Relaxed structures from a DFT study of the etch step (*N)2GeF2 + H2O(g) → (*N)GeF2(OH) + *NH (H2O breaking the Ge-N back bond; once the site has reacted with 1 HF; Ge in place of the reacting Si atom; the site also has a dative bond to *NH2) on β-Si3N4(0001) with 6.0 NH2 and 6.0 NH per nm²

They can include metastable forms, forms that only their symmetry keeps from distorting, and reference structures, such as a clean host or a free molecule. Many lattices were held, and may come from another functional. Learned potentials proposed many of the starting structures, and made any amorphous part.

A slab (2 F, 1 Ge, 44 H, 68 N and 44 Si atoms), relaxed in r2SCAN+rVV10 with the first 60 atoms held:
159
Lattice="13.1581 0 0 -6.5791 11.3953 0 0 0 22.5" pbc="T T F"
H 10.907 0.976 6
H 6.859 1.361 6
H 1.971 1.461 6
H 4.328 4.775 6
H 0.28 5.159 6
H 8.55 5.26 6
H -2.251 8.573 6
H 6.859 8.958 6
H 1.971 9.058 6
H 4.546 1.866 6.36
H -0.657 2.727 6.36
H 9.269 3.005 6.359
H -2.033 5.664 6.36
H 5.922 6.525 6.36
H 2.689 6.803 6.359
H 4.546 9.463 6.36
H -0.657 10.323 6.36
H -3.89 10.602 6.359
N 8.772 0 7.197
Si 10.487 0.212 7.197
Si 7.731 1.379 7.197
Si 1.52 2.207 7.197
N -0.203 2.392 7.197
N 4.609 2.426 7.197
N 8.752 2.779 7.197
N 2.193 3.798 7.197
Si 3.908 4.011 7.197
Si 1.152 5.177 7.197
Si 8.099 6.006 7.197
N -1.97 6.225 7.197
N 6.376 6.191 7.197
N 2.173 6.577 7.197
N -4.386 7.597 7.197
Si -2.672 7.809 7.197
Si 7.731 8.975 7.197
Si 1.52 9.804 7.197
N -0.203 9.989 7.197
N 4.609 10.023 7.197
N -4.406 10.375 7.197
N 4.386 0 8.649
N 10.985 1.02 8.649
N 1.97 1.372 8.649
N 6.783 1.406 8.649
Si 5.059 1.591 8.649
Si -1.152 2.42 8.649
Si 9.251 3.586 8.649
N -2.193 3.799 8.649
N 4.406 4.818 8.649
N 0.203 5.205 8.649
N 8.549 5.171 8.649
Si -1.52 5.389 8.649
Si 5.427 6.218 8.649
Si 2.672 7.384 8.649
N 4.386 7.597 8.649
N -2.173 8.617 8.649
N 1.97 8.969 8.649
N 6.782 9.003 8.649
Si 5.059 9.188 8.649
Si -1.152 10.017 8.649
Si -3.908 11.183 8.649
Si 10.494 0.192 10.098
Si 7.743 1.376 10.093
Si 1.513 2.194 10.138
N -0.22 2.403 10.094
N 4.625 2.422 10.09
N 8.759 2.786 10.092
N 2.193 3.788 10.14
Si 3.911 4.003 10.103
Si 1.162 5.177 10.103
Si 8.082 6.015 10.094
N -1.944 6.227 10.09
N 6.359 6.193 10.09
N 2.171 6.589 10.095
N -4.382 7.596 10.116
Si -2.665 7.808 10.104
Si 7.742 8.983 10.098
Si 1.502 9.8 10.101
N -0.22 9.987 10.096
N 4.624 10.011 10.095
N -4.388 10.381 10.1
N 2.201 11.387 10.119
N 6.813 1.388 11.542
Si 5.098 1.604 11.547
Si -1.228 2.438 11.484
Si 9.221 3.62 11.539
N 4.381 4.834 11.542
N 8.522 5.188 11.547
Si -1.497 5.405 11.547
Si 5.412 6.214 11.548
N 6.794 8.982 11.544
Si 5.084 9.176 11.549
N 4.394 0.019 11.648
N 10.992 1 11.564
N 1.926 1.345 11.589
N 10.937 3.829 11.604
N 0.224 5.171 11.568
Si 2.664 7.398 11.555
N 4.381 7.601 11.645
N -2.181 8.613 11.557
N 1.95 8.971 11.555
Si -1.17 10.014 11.559
Si -3.906 11.19 11.571
N 4.713 2.545 12.913
N 8.738 2.733 12.916
N 6.415 6.206 12.932
N -2.004 6.268 12.924
N 2.171 6.525 12.943
N -0.159 10.013 12.94
N 4.588 10.044 12.936
N -4.459 10.325 12.937
Si 10.466 0.194 13.023
Si 7.723 1.363 13.012
N -0.294 2.496 12.965
Si 3.938 4.053 13.027
Si 1.172 5.15 13.034
Si 8.108 6.017 13.01
Si -2.687 7.834 13.036
Si 7.711 8.948 13.019
Si 1.533 9.802 13.017
N 8.768 7.597 13.15
N 8.768 0 13.154
Ge 1.614 2.08 13.3
N 2.234 3.804 13.267
H -0.42 3.406 13.446
H -0.814 1.885 13.627
H 4.384 1.909 13.638
H -2.364 5.636 13.637
H 2.93 6.491 13.627
H 6.07 6.873 13.624
H 4.177 9.406 13.62
H -0.508 10.674 13.633
H 9.251 3.025 13.739
H -4.098 10.725 13.795
F 2.959 1.142 14.127
N 6.776 1.303 14.449
N 0.119 5.036 14.396
N 4.351 4.967 14.434
N 8.647 5.184 14.436
N 6.727 8.849 14.434
N 2.116 8.989 14.421
N 11.055 0.947 14.462
N -2.176 8.507 14.53
H 5.324 5.17 14.612
H -0.533 5.783 14.586
H 1.799 8.046 14.597
H -1.21 8.81 14.555
H 6.074 9.598 14.612
H 6.136 2.053 14.666
H 8.094 4.392 14.74
F 0.846 1.679 14.908
H -2.757 9.221 14.948
H 11.852 0.58 14.966
H 10.455 1.48 15.071
H 0.533 4.656 15.237
H 8.812 5.81 15.216
H 7.231 0.934 15.272
H 3.868 4.666 15.271
H 7.236 8.6 15.273
H 2.128 9.544 15.267

A slab (2 F, 1 Ge, 44 H, 68 N and 44 Si atoms), relaxed in r2SCAN+rVV10 with the first 60 atoms held:
159
Lattice="13.1581 0 0 -6.5791 11.3953 0 0 0 22.5" pbc="T T F"
H 10.907 0.976 6
H 6.859 1.361 6
H 1.971 1.461 6
H 4.328 4.775 6
H 0.28 5.159 6
H 8.55 5.26 6
H -2.251 8.573 6
H 6.859 8.958 6
H 1.971 9.058 6
H 4.546 1.866 6.36
H -0.657 2.727 6.36
H 9.269 3.005 6.359
H -2.033 5.664 6.36
H 5.922 6.525 6.36
H 2.689 6.803 6.359
H 4.546 9.463 6.36
H -0.657 10.323 6.36
H -3.89 10.602 6.359
N 8.772 0 7.197
Si 10.487 0.212 7.197
Si 7.731 1.379 7.197
Si 1.52 2.207 7.197
N -0.203 2.392 7.197
N 4.609 2.426 7.197
N 8.752 2.779 7.197
N 2.193 3.798 7.197
Si 3.908 4.011 7.197
Si 1.152 5.177 7.197
Si 8.099 6.006 7.197
N -1.97 6.225 7.197
N 6.376 6.191 7.197
N 2.173 6.577 7.197
N -4.386 7.597 7.197
Si -2.672 7.809 7.197
Si 7.731 8.975 7.197
Si 1.52 9.804 7.197
N -0.203 9.989 7.197
N 4.609 10.023 7.197
N -4.406 10.375 7.197
N 4.386 0 8.649
N 10.985 1.02 8.649
N 1.97 1.372 8.649
N 6.783 1.406 8.649
Si 5.059 1.591 8.649
Si -1.152 2.42 8.649
Si 9.251 3.586 8.649
N -2.193 3.799 8.649
N 4.406 4.818 8.649
N 0.203 5.205 8.649
N 8.549 5.171 8.649
Si -1.52 5.389 8.649
Si 5.427 6.218 8.649
Si 2.672 7.384 8.649
N 4.386 7.597 8.649
N -2.173 8.617 8.649
N 1.97 8.969 8.649
N 6.782 9.003 8.649
Si 5.059 9.188 8.649
Si -1.152 10.017 8.649
Si -3.908 11.183 8.649
Si 10.494 0.191 10.098
Si 7.742 1.376 10.094
Si 1.513 2.193 10.138
N -0.22 2.403 10.094
N 4.625 2.421 10.09
N 8.758 2.785 10.09
N 2.193 3.788 10.139
Si 3.911 4.002 10.102
Si 1.161 5.177 10.102
Si 8.082 6.015 10.095
N -1.946 6.224 10.092
N 6.36 6.194 10.09
N 2.17 6.589 10.095
N -4.382 7.597 10.124
Si -2.663 7.805 10.103
Si 7.742 8.986 10.1
Si 1.502 9.8 10.101
N -0.22 9.988 10.096
N 4.625 10.01 10.095
N -4.389 10.382 10.097
N 2.201 11.387 10.12
N 6.812 1.39 11.542
Si 5.095 1.602 11.549
Si -1.225 2.432 11.485
Si 9.222 3.616 11.538
N 4.385 4.832 11.541
N 8.521 5.184 11.548
Si -1.498 5.402 11.549
Si 5.412 6.213 11.547
N 6.795 8.987 11.547
Si 5.084 9.174 11.548
N 4.391 0.017 11.649
N 10.992 0.996 11.566
N 1.925 1.345 11.588
N 10.938 3.824 11.608
N 0.223 5.173 11.568
Si 2.664 7.397 11.555
N 4.38 7.6 11.642
N -2.174 8.609 11.557
N 1.95 8.971 11.555
Si -1.169 10.017 11.559
Si -3.911 11.191 11.572
N 4.709 2.54 12.915
N 8.743 2.726 12.915
N 6.415 6.214 12.929
N -2.018 6.261 12.926
N 2.171 6.525 12.944
N -0.161 10.004 12.94
N 4.583 10.037 12.935
N -4.458 10.321 12.933
Si 10.464 0.188 13.023
Si 7.721 1.359 13.013
N -0.29 2.483 12.966
Si 3.939 4.051 13.024
Si 1.175 5.146 13.03
Si 8.106 6.012 13.011
Si -2.685 7.84 13.026
Si 7.714 8.947 13.021
Si 1.53 9.798 13.019
N 8.773 7.589 13.179
N 2.187 11.392 13.159
Ge 1.621 2.077 13.308
N 2.236 3.804 13.257
H -0.41 3.395 13.446
H -0.812 1.88 13.632
H 4.368 1.903 13.634
H -2.417 5.625 13.615
H 2.933 6.485 13.624
H 6.072 6.883 13.619
H 4.169 9.399 13.617
H -0.526 10.646 13.643
H 9.33 2.944 13.711
H -3.887 10.517 13.749
F 2.948 1.139 14.126
N 6.776 1.304 14.449
N 0.117 5.023 14.387
N 4.353 4.968 14.431
N 8.64 5.161 14.431
N -2.231 8.695 14.444
N 6.715 8.842 14.429
N 2.113 8.985 14.423
N 11.05 0.941 14.465
H 5.327 5.168 14.606
H -0.557 5.754 14.562
H 1.804 8.039 14.596
H -1.256 8.879 14.626
H 6.061 9.596 14.583
H 6.123 2.042 14.665
H 8.138 4.311 14.654
F 0.858 1.769 14.94
H 11.855 0.578 14.959
H 10.432 1.426 15.097
H 0.516 4.634 15.23
H 8.673 5.761 15.247
H 7.216 0.919 15.272
H 3.874 4.659 15.267
H -2.75 8.493 15.285
H 7.233 8.644 15.276
H 2.133 9.538 15.269

A slab (2 F, 1 Ge, 44 H, 68 N and 44 Si atoms), relaxed in r2SCAN+rVV10 with the first 60 atoms held:
159
Lattice="13.1581 0 0 -6.5791 11.3953 0 0 0 25" pbc="T T F"
H 10.907 0.976 6
H 6.859 1.361 6
H 1.971 1.461 6
H 4.328 4.775 6
H 0.28 5.159 6
H 8.55 5.26 6
H -2.251 8.573 6
H 6.859 8.958 6
H 1.971 9.058 6
H 4.546 1.866 6.36
H -0.657 2.727 6.36
H 9.269 3.005 6.359
H -2.033 5.664 6.36
H 5.922 6.525 6.36
H 2.689 6.803 6.359
H 4.546 9.463 6.36
H -0.657 10.323 6.36
H -3.89 10.602 6.359
N 8.772 0 7.197
Si 10.487 0.212 7.197
Si 7.731 1.379 7.197
Si 1.52 2.207 7.197
N -0.203 2.392 7.197
N 4.609 2.426 7.197
N 8.752 2.779 7.197
N 2.193 3.798 7.197
Si 3.908 4.011 7.197
Si 1.152 5.177 7.197
Si 8.099 6.006 7.197
N -1.97 6.225 7.197
N 6.376 6.191 7.197
N 2.173 6.577 7.197
N -4.386 7.597 7.197
Si -2.672 7.809 7.197
Si 7.731 8.975 7.197
Si 1.52 9.804 7.197
N -0.203 9.989 7.197
N 4.609 10.023 7.197
N -4.406 10.375 7.197
N 4.386 0 8.649
N 10.985 1.02 8.649
N 1.97 1.372 8.649
N 6.783 1.406 8.649
Si 5.059 1.591 8.649
Si -1.152 2.42 8.649
Si 9.251 3.586 8.649
N -2.193 3.799 8.649
N 4.406 4.818 8.649
N 0.203 5.205 8.649
N 8.549 5.171 8.649
Si -1.52 5.389 8.649
Si 5.427 6.218 8.649
Si 2.672 7.384 8.649
N 4.386 7.597 8.649
N -2.173 8.617 8.649
N 1.97 8.969 8.649
N 6.782 9.003 8.649
Si 5.059 9.188 8.649
Si -1.152 10.017 8.649
Si -3.908 11.183 8.649
Si 10.491 0.192 10.095
Si 7.741 1.377 10.094
Si 1.516 2.194 10.138
N -0.217 2.401 10.092
N 4.625 2.421 10.09
N 8.761 2.784 10.093
N 2.195 3.789 10.136
Si 3.912 4.002 10.102
Si 1.163 5.177 10.101
Si 8.084 6.015 10.095
N -1.947 6.225 10.091
N 6.361 6.196 10.089
N 2.173 6.59 10.095
N -4.383 7.597 10.118
Si -2.665 7.807 10.104
Si 7.74 8.985 10.099
Si 1.5 9.801 10.1
N -0.222 9.987 10.096
N 4.622 10.011 10.095
N -4.39 10.382 10.101
N 2.199 11.387 10.118
N 6.809 1.387 11.542
Si 5.094 1.602 11.548
Si -1.221 2.432 11.484
Si 9.228 3.617 11.541
N 4.39 4.835 11.538
N 8.526 5.185 11.548
Si -1.494 5.403 11.547
Si 5.414 6.218 11.546
N 6.79 8.983 11.545
N 4.391 0.017 11.65
N 10.986 1.001 11.558
N 1.933 1.352 11.59
N 10.945 3.825 11.609
N 0.225 5.173 11.564
Si 2.661 7.4 11.556
N 4.379 7.603 11.649
N -2.181 8.611 11.557
N 1.948 8.972 11.554
Si 5.08 9.18 11.553
Si -1.172 10.013 11.559
Si -3.91 11.194 11.572
N 4.703 2.541 12.916
N 8.744 2.729 12.917
N 6.416 6.204 12.93
N -2.001 6.268 12.923
N 2.161 6.537 12.948
N -0.165 10.01 12.942
N 4.578 10.047 12.942
N -4.463 10.32 12.934
Si 10.456 0.201 13.016
Si 7.72 1.366 13.013
N -0.284 2.463 12.965
Si 3.945 4.06 13.022
Si 1.169 5.155 13.031
Si 8.108 6.015 13.009
Si -2.687 7.832 13.036
Si 7.709 8.944 13.017
Si 1.527 9.802 13.015
N 8.76 0 13.147
N 8.769 7.594 13.15
N 2.245 3.823 13.241
Ge 1.623 2.11 13.303
H -0.426 3.362 13.464
H -0.793 1.822 13.619
H 4.375 1.907 13.642
H -2.329 5.636 13.649
H 2.921 6.497 13.629
H 6.073 6.873 13.622
H 4.146 9.407 13.612
H -0.511 10.675 13.633
H 9.15 3.111 13.763
H -4.096 10.715 13.791
F 2.924 1.12 14.125
N 11.08 0.957 14.442
N 0.119 5.013 14.393
N 4.353 4.97 14.433
N 8.63 5.179 14.445
N 6.725 8.839 14.431
N 2.114 8.995 14.423
N 6.775 1.31 14.451
N -2.18 8.503 14.533
H 5.323 5.178 14.619
H -0.515 5.765 14.62
H 1.798 8.051 14.598
H -1.217 8.813 14.558
H 6.051 9.57 14.601
H 6.131 2.057 14.663
H 8.017 4.448 14.785
H 11.747 0.475 15.027
H 10.564 1.643 14.971
F 0.903 1.918 14.975
H -2.766 9.21 14.955
H 0.527 4.582 15.213
H 8.846 5.816 15.203
H 7.238 0.954 15.275
H 3.862 4.671 15.265
H 7.225 8.589 15.274
H 2.107 9.552 15.267

A slab (2 F, 1 Ge, 46 H, 68 N, 1 O and 44 Si atoms), relaxed in r2SCAN+rVV10 with the first 60 atoms held:
162
Lattice="13.1581 0 0 -6.5791 11.3953 0 0 0 25" pbc="T T F"
H 10.907 0.976 6
H 6.859 1.361 6
H 1.971 1.461 6
H 4.328 4.775 6
H 0.28 5.159 6
H 8.55 5.26 6
H -2.251 8.573 6
H 6.859 8.958 6
H 1.971 9.058 6
H 4.546 1.866 6.36
H -0.657 2.727 6.36
H 9.269 3.005 6.359
H -2.033 5.664 6.36
H 5.922 6.525 6.36
H 2.689 6.803 6.359
H 4.546 9.463 6.36
H -0.657 10.323 6.36
H -3.89 10.602 6.359
N 8.772 0 7.197
Si 10.487 0.212 7.197
Si 7.731 1.379 7.197
Si 1.52 2.207 7.197
N -0.203 2.392 7.197
N 4.609 2.426 7.197
N 8.752 2.779 7.197
N 2.193 3.798 7.197
Si 3.908 4.011 7.197
Si 1.152 5.177 7.197
Si 8.099 6.006 7.197
N -1.97 6.225 7.197
N 6.376 6.191 7.197
N 2.173 6.577 7.197
N -4.386 7.597 7.197
Si -2.672 7.809 7.197
Si 7.731 8.975 7.197
Si 1.52 9.804 7.197
N -0.203 9.989 7.197
N 4.609 10.023 7.197
N -4.406 10.375 7.197
N 4.386 0 8.649
N 10.985 1.02 8.649
N 1.97 1.372 8.649
N 6.783 1.406 8.649
Si 5.059 1.591 8.649
Si -1.152 2.42 8.649
Si 9.251 3.586 8.649
N -2.193 3.799 8.649
N 4.406 4.818 8.649
N 0.203 5.205 8.649
N 8.549 5.171 8.649
Si -1.52 5.389 8.649
Si 5.427 6.218 8.649
Si 2.672 7.384 8.649
N 4.386 7.597 8.649
N -2.173 8.617 8.649
N 1.97 8.969 8.649
N 6.782 9.003 8.649
Si 5.059 9.188 8.649
Si -1.152 10.017 8.649
Si -3.908 11.183 8.649
Si 10.499 0.195 10.102
Si 7.737 1.375 10.093
N -0.226 2.405 10.103
N 4.618 2.413 10.089
N 8.755 2.778 10.082
N 2.192 3.776 10.129
Si 3.906 3.996 10.099
Si 1.167 5.169 10.099
Si 8.078 6.012 10.095
N -1.955 6.224 10.085
N 6.359 6.2 10.091
N 2.18 6.584 10.091
N -4.385 7.597 10.13
Si -2.665 7.803 10.099
Si 7.747 8.991 10.094
Si 1.505 9.801 10.101
N -0.218 9.987 10.095
N 4.633 10.014 10.1
N -4.383 10.38 10.095
N 2.204 11.389 10.128
Si 1.511 2.177 10.165
N 6.798 1.396 11.539
Si -1.234 2.451 11.492
Si 9.214 3.607 11.527
N 4.394 4.818 11.538
N 8.506 5.166 11.541
Si -1.492 5.398 11.533
Si 5.411 6.2 11.55
Si 2.672 7.396 11.55
N 4.387 0.006 11.65
N 11.002 0.999 11.578
N 1.864 1.321 11.63
Si 5.079 1.597 11.551
N 10.92 3.832 11.579
N 0.222 5.188 11.552
N 4.391 7.602 11.649
N -2.166 8.592 11.558
N 1.958 8.971 11.551
N 6.807 9.009 11.557
Si 5.085 9.176 11.554
Si -1.169 10.007 11.555
Si -3.913 11.204 11.567
N 4.654 2.502 12.923
N 8.742 2.712 12.905
N -1.991 6.234 12.927
N 6.42 6.198 12.928
N 2.176 6.541 12.936
N -0.168 9.993 12.941
N 4.603 10.073 12.939
N -4.353 10.221 12.933
Si 10.427 0.207 13.029
Si 7.702 1.357 13.009
N -0.373 2.6 13.019
Si 3.896 4.026 13.008
Si 1.18 5.162 13.022
Si 8.104 5.959 13.017
Si -2.657 7.795 13.017
Si 7.748 8.852 13
Si 1.524 9.784 13.017
H 13 0.055 13.211
N 2.206 3.8 13.162
N 8.803 7.524 13.175
N 2.162 11.385 13.152
Ge 1.481 2.1 13.437
H -0.461 3.562 13.396
H 4.242 1.867 13.61
H -2.356 5.595 13.63
H 2.936 6.487 13.618
H 6.055 6.822 13.646
H -3.582 10.172 13.604
H -0.509 10.668 13.626
H -0.949 2.096 13.717
H 9.376 2.876 13.679
H 4.241 9.437 13.653
H -5.329 11.091 13.706
O 0.453 0.326 13.92
F 2.815 1.159 14.236
N 6.747 1.295 14.434
N 4.316 4.941 14.418
N 0.16 5.089 14.397
N 8.637 5.117 14.435
N -2.237 8.69 14.427
N 6.756 8.788 14.414
N 2.118 8.985 14.423
N 10.927 1.012 14.485
H 6.048 1.998 14.618
H 5.294 5.083 14.625
H -0.465 5.837 14.646
H 1.832 8.031 14.596
H -1.265 8.917 14.58
H 6.151 9.569 14.621
H 8.169 4.247 14.653
H 11.761 0.708 14.973
H 10.199 1.247 15.144
F 0.963 2.504 15.157
H 0.462 4.495 15.16
H 3.806 4.639 15.24
H 7.272 8.526 15.245
H 7.172 0.927 15.272
H 8.671 5.709 15.256
H -2.706 8.432 15.284
H 2.115 9.538 15.27

A slab (2 F, 1 Ge, 46 H, 68 N, 1 O and 44 Si atoms), relaxed in r2SCAN+rVV10 with the first 60 atoms held:
162
Lattice="13.1581 0 0 -6.5791 11.3953 0 0 0 25" pbc="T T F"
H 10.907 0.976 6
H 6.859 1.361 6
H 1.971 1.461 6
H 4.328 4.775 6
H 0.28 5.159 6
H 8.55 5.26 6
H -2.251 8.573 6
H 6.859 8.958 6
H 1.971 9.058 6
H 4.546 1.866 6.36
H -0.657 2.727 6.36
H 9.269 3.005 6.359
H -2.033 5.664 6.36
H 5.922 6.525 6.36
H 2.689 6.803 6.359
H 4.546 9.463 6.36
H -0.657 10.323 6.36
H -3.89 10.602 6.359
N 8.772 0 7.197
Si 10.487 0.212 7.197
Si 7.731 1.379 7.197
Si 1.52 2.207 7.197
N -0.203 2.392 7.197
N 4.609 2.426 7.197
N 8.752 2.779 7.197
N 2.193 3.798 7.197
Si 3.908 4.011 7.197
Si 1.152 5.177 7.197
Si 8.099 6.006 7.197
N -1.97 6.225 7.197
N 6.376 6.191 7.197
N 2.173 6.577 7.197
N -4.386 7.597 7.197
Si -2.672 7.809 7.197
Si 7.731 8.975 7.197
Si 1.52 9.804 7.197
N -0.203 9.989 7.197
N 4.609 10.023 7.197
N -4.406 10.375 7.197
N 4.386 0 8.649
N 10.985 1.02 8.649
N 1.97 1.372 8.649
N 6.783 1.406 8.649
Si 5.059 1.591 8.649
Si -1.152 2.42 8.649
Si 9.251 3.586 8.649
N -2.193 3.799 8.649
N 4.406 4.818 8.649
N 0.203 5.205 8.649
N 8.549 5.171 8.649
Si -1.52 5.389 8.649
Si 5.427 6.218 8.649
Si 2.672 7.384 8.649
N 4.386 7.597 8.649
N -2.173 8.617 8.649
N 1.97 8.969 8.649
N 6.782 9.003 8.649
Si 5.059 9.188 8.649
Si -1.152 10.017 8.649
Si -3.908 11.183 8.649
Si 10.489 0.192 10.094
Si 7.738 1.378 10.095
Si 1.518 2.197 10.133
N -0.216 2.4 10.095
N 4.622 2.419 10.092
N 8.762 2.783 10.094
N 2.196 3.791 10.132
Si 3.914 4.002 10.101
Si 1.165 5.179 10.1
Si 8.085 6.014 10.095
N -1.949 6.223 10.091
N 6.363 6.195 10.089
N 2.174 6.591 10.097
N -4.382 7.596 10.116
Si -2.665 7.805 10.103
Si 7.74 8.982 10.098
Si 1.499 9.802 10.1
N -0.224 9.988 10.097
N 4.622 10.012 10.096
N -4.395 10.384 10.101
N 2.196 11.389 10.117
N 6.802 1.388 11.543
Si -1.217 2.423 11.489
Si 9.232 3.612 11.543
N 4.399 4.832 11.537
N 8.53 5.181 11.547
Si -1.494 5.401 11.547
Si 5.416 6.22 11.546
N 6.789 8.972 11.54
N 10.98 1.003 11.556
N 1.937 1.361 11.586
Si 5.086 1.596 11.551
N -2.206 3.819 11.619
N 0.225 5.177 11.561
Si 2.663 7.406 11.556
N 4.38 7.604 11.65
N -2.182 8.608 11.557
N 1.948 8.976 11.553
Si 5.081 9.183 11.555
Si -1.174 10.01 11.561
Si -3.919 11.193 11.573
N 4.384 0.012 11.657
N 4.67 2.526 12.92
N 8.74 2.728 12.918
N 6.415 6.201 12.933
N -1.999 6.267 12.922
N -0.167 10.003 12.944
N 4.592 10.06 12.94
N -4.479 10.317 12.93
Si 10.453 0.202 13.016
Si 7.718 1.363 13.012
N -0.284 2.434 12.988
Si 3.946 4.065 13.019
Si 1.162 5.175 13.028
Si 8.108 6.011 13.007
N 2.153 6.555 12.95
Si -2.69 7.829 13.033
Si 7.701 8.936 13.017
Si 1.527 9.799 13.018
N 8.768 7.587 13.139
N 2.177 11.393 13.142
N 2.243 3.848 13.216
Ge 1.616 2.151 13.28
H -0.432 3.334 13.487
H -0.816 1.784 13.642
H 2.906 6.523 13.639
H 6.073 6.873 13.622
H -0.512 10.667 13.636
H 4.354 1.896 13.653
H -2.312 5.635 13.654
H 4.248 9.421 13.657
H 9.103 3.142 13.768
H -4.1 10.689 13.791
F 2.818 1.117 14.153
N 11.079 0.985 14.426
N 6.769 1.314 14.45
N 0.118 5.018 14.391
N 4.352 4.965 14.434
N 8.624 5.174 14.447
N 6.735 8.82 14.443
N 2.107 9.003 14.433
N -2.194 8.501 14.532
H 5.318 5.184 14.626
H -0.509 5.769 14.638
H 1.78 8.07 14.636
H -1.24 8.839 14.566
H 6.132 2.068 14.658
H 6.247 9.653 14.747
H 7.987 4.473 14.807
H 10.542 1.705 14.889
H -2.807 9.171 14.976
H 11.6 0.44 15.112
F 0.941 2.179 15.06
H 0.518 4.551 15.194
H 8.872 5.813 15.194
H 7.281 8.478 15.226
H 7.236 0.966 15.275
H 3.85 4.679 15.265
H 2.146 9.577 15.264
H 0.484 0.786 15.86
O -6.53 11.383 16.238
H 0.109 0.094 17.19

A slab (2 F, 1 Ge, 46 H, 68 N, 1 O and 44 Si atoms), relaxed in r2SCAN+rVV10 with the first 60 atoms held:
162
Lattice="13.1581 0 0 -6.5791 11.3953 0 0 0 25" pbc="T T F"
H 10.907 0.976 6
H 6.859 1.361 6
H 1.971 1.461 6
H 4.328 4.775 6
H 0.28 5.159 6
H 8.55 5.26 6
H -2.251 8.573 6
H 6.859 8.958 6
H 1.971 9.058 6
H 4.546 1.866 6.36
H -0.657 2.727 6.36
H 9.269 3.005 6.359
H -2.033 5.664 6.36
H 5.922 6.525 6.36
H 2.689 6.803 6.359
H 4.546 9.463 6.36
H -0.657 10.323 6.36
H -3.89 10.602 6.359
N 8.772 0 7.197
Si 10.487 0.212 7.197
Si 7.731 1.379 7.197
Si 1.52 2.207 7.197
N -0.203 2.392 7.197
N 4.609 2.426 7.197
N 8.752 2.779 7.197
N 2.193 3.798 7.197
Si 3.908 4.011 7.197
Si 1.152 5.177 7.197
Si 8.099 6.006 7.197
N -1.97 6.225 7.197
N 6.376 6.191 7.197
N 2.173 6.577 7.197
N -4.386 7.597 7.197
Si -2.672 7.809 7.197
Si 7.731 8.975 7.197
Si 1.52 9.804 7.197
N -0.203 9.989 7.197
N 4.609 10.023 7.197
N -4.406 10.375 7.197
N 4.386 0 8.649
N 10.985 1.02 8.649
N 1.97 1.372 8.649
N 6.783 1.406 8.649
Si 5.059 1.591 8.649
Si -1.152 2.42 8.649
Si 9.251 3.586 8.649
N -2.193 3.799 8.649
N 4.406 4.818 8.649
N 0.203 5.205 8.649
N 8.549 5.171 8.649
Si -1.52 5.389 8.649
Si 5.427 6.218 8.649
Si 2.672 7.384 8.649
N 4.386 7.597 8.649
N -2.173 8.617 8.649
N 1.97 8.969 8.649
N 6.782 9.003 8.649
Si 5.059 9.188 8.649
Si -1.152 10.017 8.649
Si -3.908 11.183 8.649
Si 10.491 0.192 10.097
Si 7.739 1.379 10.096
Si 1.516 2.196 10.135
N -0.218 2.4 10.097
N 4.623 2.418 10.092
N 8.761 2.785 10.094
N 2.195 3.79 10.128
Si 3.911 3.999 10.098
Si 1.164 5.177 10.099
Si 8.088 6.016 10.095
N -1.951 6.222 10.091
N 6.365 6.197 10.087
N 2.173 6.59 10.095
N -4.383 7.599 10.12
Si -2.664 7.806 10.105
Si 7.739 8.986 10.1
Si 1.499 9.803 10.099
N -0.224 9.989 10.098
N 4.621 10.009 10.095
N -4.396 10.387 10.1
N 2.197 11.39 10.119
N 6.804 1.393 11.545
Si -1.215 2.42 11.495
Si 9.232 3.614 11.542
N 4.399 4.829 11.533
N 8.533 5.185 11.547
Si -1.494 5.399 11.546
Si 5.416 6.214 11.537
N 6.787 8.98 11.547
N 10.99 0.992 11.563
N 1.933 1.363 11.591
Si 5.086 1.597 11.551
N 10.951 3.816 11.62
N 0.224 5.178 11.559
Si 2.66 7.404 11.553
N 4.38 7.597 11.649
N -2.18 8.607 11.559
N 1.948 8.976 11.551
Si 5.078 9.176 11.552
Si -1.177 10.011 11.561
Si -3.921 11.199 11.573
N 4.383 0.013 11.655
N 4.67 2.524 12.921
N 8.739 2.73 12.917
N 6.423 6.186 12.92
N -1.997 6.267 12.919
N 2.152 6.557 12.949
N -0.169 10.006 12.945
N 4.561 10.028 12.945
N -4.47 10.311 12.924
Si 10.46 0.196 13.028
Si 7.72 1.363 13.013
N -0.289 2.438 12.997
Si 3.944 4.062 13.013
Si 1.162 5.177 13.028
Si 8.118 6.006 13.012
Si -2.683 7.829 13.038
Si 7.712 8.932 13.02
Si 1.523 9.803 13.014
N 2.18 11.393 13.144
N 2.246 3.854 13.2
N 8.773 7.585 13.156
Ge 1.613 2.157 13.294
H -0.432 3.342 13.488
H 4.342 1.893 13.649
H 2.905 6.526 13.637
H 6.019 6.767 13.648
H 4.062 9.395 13.577
H -0.512 10.676 13.634
H -0.83 1.801 13.657
H -2.303 5.638 13.657
H 9.205 3.06 13.753
H -4.051 10.652 13.779
F 2.814 1.106 14.148
N 11.087 0.958 14.44
N 6.769 1.306 14.448
N 0.126 5.025 14.393
N 4.363 4.958 14.435
N 8.63 5.177 14.448
N 2.119 9.002 14.423
N -2.191 8.507 14.531
N 6.8 8.928 14.481
H 5.87 9.319 14.506
H -0.499 5.775 14.65
H 1.786 8.07 14.625
H -1.252 8.878 14.584
H 6.122 2.051 14.656
H 5.342 5.066 14.656
H 8.066 4.404 14.776
H 10.518 1.602 14.97
H -2.836 9.088 15.045
H 11.716 0.443 15.071
F 0.976 2.242 15.058
H 6.937 8.185 15.149
H 0.51 4.531 15.188
H 3.835 4.666 15.248
H 8.859 5.796 15.216
H 7.234 0.96 15.276
H 2.149 9.575 15.257
H 7.004 10.597 15.624
H 0.545 0.731 15.859
O -6.532 11.333 16.134
